Relaxed surfaces of HfTi4Bi4 (I4/m)

Miller indices refer to the conventional cell with roughly a = 10.6 Å, c = 3.6 Å. A slab's termination, or an adsorbate's site, needn't be the most stable one. Unless it was free, the lattice is the bulk crystal's, which may come from another functional.

A (110) slab (8 Bi, 2 Hf and 8 Ti atoms), relaxed in PBEsol:
18
Lattice="3.6277 0 0 1.8138 7.5169 0 0 0 27.754" pbc="T T F"
Bi 1.814 5.888 7.474
Ti 1.814 0.476 8.012
Bi 3.628 2.628 8.3
Ti 3.628 5.197 9.599
Hf 3.628 0.002 10.157
Ti 1.814 2.337 10.553
Bi 1.814 4.889 11.831
Ti 3.628 7.014 12.497
Bi 3.628 1.74 12.716
Bi 3.628 5.776 15.038
Ti 3.628 0.503 15.257
Bi 1.814 2.628 15.923
Ti 1.814 5.18 17.201
Hf 3.628 7.515 17.597
Ti 3.628 2.32 18.155
Bi 3.628 4.889 19.454
Ti 1.814 7.04 19.742
Bi 1.814 1.629 20.28

A (120) slab (20 Bi, 5 Hf and 20 Ti atoms), relaxed in PBEsol:
45
Lattice="3.6277 0 0 0 23.7704 0 0 0 30.5666" pbc="T T F"
Bi 0 23.005 7.497
Ti 1.814 1.103 8.663
Ti 1.814 21.889 9.389
Bi 0 3.059 9.632
Bi 1.814 6.426 9.885
Hf 0 0.008 10.569
Ti 0 8.254 11.058
Bi 0 20.709 11.236
Ti 1.814 2.11 11.701
Ti 0 5.088 11.675
Bi 1.814 10.205 12.006
Bi 0 13.512 12.257
Ti 1.814 22.497 12.609
Hf 1.814 7.128 12.947
Ti 1.814 15.376 13.397
Bi 0 0.802 13.538
Bi 1.814 4.106 13.705
Ti 0 9.219 14.052
Ti 1.814 12.182 14.092
Bi 0 17.32 14.41
Bi 1.814 20.549 14.645
Ti 0 5.92 14.993
Hf 0 14.262 15.283
Ti 0 22.604 15.574
Bi 1.814 7.975 15.921
Bi 0 11.204 16.156
Ti 1.814 16.343 16.475
Ti 0 19.305 16.514
Bi 1.814 0.648 16.862
Bi 0 3.952 17.029
Ti 1.814 13.148 17.169
Hf 1.814 21.396 17.62
Ti 1.814 6.027 17.958
Bi 0 15.012 18.31
Bi 1.814 18.32 18.56
Ti 1.814 2.644 18.866
Ti 0 23.436 18.891
Bi 0 7.816 19.33
Ti 0 20.27 19.508
Hf 0 4.746 19.998
Bi 1.814 22.099 20.681
Bi 0 1.695 20.934
Ti 1.814 6.636 21.177
Ti 1.814 3.651 21.903
Bi 0 5.519 23.069

A (210) slab (20 Bi, 5 Hf and 20 Ti atoms), relaxed in PBEsol:
45
Lattice="3.6277 0 0 0 23.7704 0 0 0 29.4343" pbc="T T F"
Bi 0 16.266 7.542
Ti 1.814 14.086 7.802
Bi 0 11.905 7.966
Ti 1.814 16.454 9.733
Bi 1.814 9.065 9.774
Hf 0 14.274 10.017
Ti 0 6.935 10.183
Ti 1.814 11.887 10.218
Bi 1.814 4.77 10.339
Bi 0 16.854 11.881
Ti 0 9.532 12.002
Bi 0 1.931 12.206
Hf 1.814 7.166 12.365
Bi 0 12.358 12.429
Ti 1.814 14.628 12.402
Ti 1.814 23.532 12.535
Ti 0 4.797 12.565
Bi 0 21.355 12.727
Bi 1.814 9.628 14.246
Ti 1.814 2.384 14.453
Hf 0 0 14.717
Ti 0 7.433 14.743
Ti 0 16.337 14.691
Bi 1.814 18.569 14.653
Bi 1.814 5.201 14.782
Ti 1.814 21.386 14.981
Bi 1.814 14.142 15.189
Bi 0 2.415 16.707
Ti 1.814 0.238 16.899
Ti 0 18.973 16.87
Ti 1.814 9.142 17.032
Bi 0 11.412 17.005
Hf 1.814 16.605 17.069
Bi 0 21.84 17.228
Ti 0 14.239 17.432
Bi 0 6.917 17.553
Bi 1.814 19.001 19.095
Ti 1.814 11.883 19.217
Ti 0 16.835 19.251
Hf 0 9.496 19.417
Ti 1.814 7.316 19.701
Bi 1.814 14.706 19.66
Bi 0 11.865 21.468
Ti 1.814 9.684 21.632
Bi 0 7.504 21.892

A (310) slab (16 Bi, 4 Hf and 16 Ti atoms), relaxed in PBEsol:
36
Lattice="3.6277 0 0 1.8138 16.8082 0 0 0 30.5101" pbc="T T F"
Bi 1.814 8.347 7.541
Ti 3.628 6.226 8.108
Bi 1.814 4.091 8.581
Ti 3.628 8.844 9.683
Hf 1.814 6.728 10.273
Bi 3.628 1.532 10.761
Ti 3.628 4.391 10.813
Ti 3.628 16.288 11.468
Bi 1.814 9.547 11.751
Bi 1.814 14.159 11.924
Ti 3.628 7.417 12.58
Ti 1.814 2.315 12.897
Bi 1.814 5.175 12.935
Hf 3.628 0.022 13.591
Ti 3.628 14.507 14.123
Bi 3.628 11.662 14.248
Ti 1.814 9.461 14.607
Bi 3.628 2.726 15.105
Bi 3.628 7.359 15.406
Ti 1.814 0.624 15.904
Bi 1.814 15.231 16.262
Ti 1.814 12.386 16.387
Hf 3.628 10.063 16.919
Bi 1.814 4.91 17.575
Ti 1.814 7.77 17.613
Ti 3.628 2.668 17.93
Bi 3.628 12.734 18.586
Bi 1.814 0.538 18.759
Ti 1.814 10.606 19.042
Ti 3.628 5.694 19.697
Bi 3.628 8.553 19.749
Hf 1.814 3.357 20.237
Ti 3.628 1.241 20.827
Bi 1.814 5.994 21.929
Ti 3.628 3.859 22.402
Bi 1.814 1.738 22.969
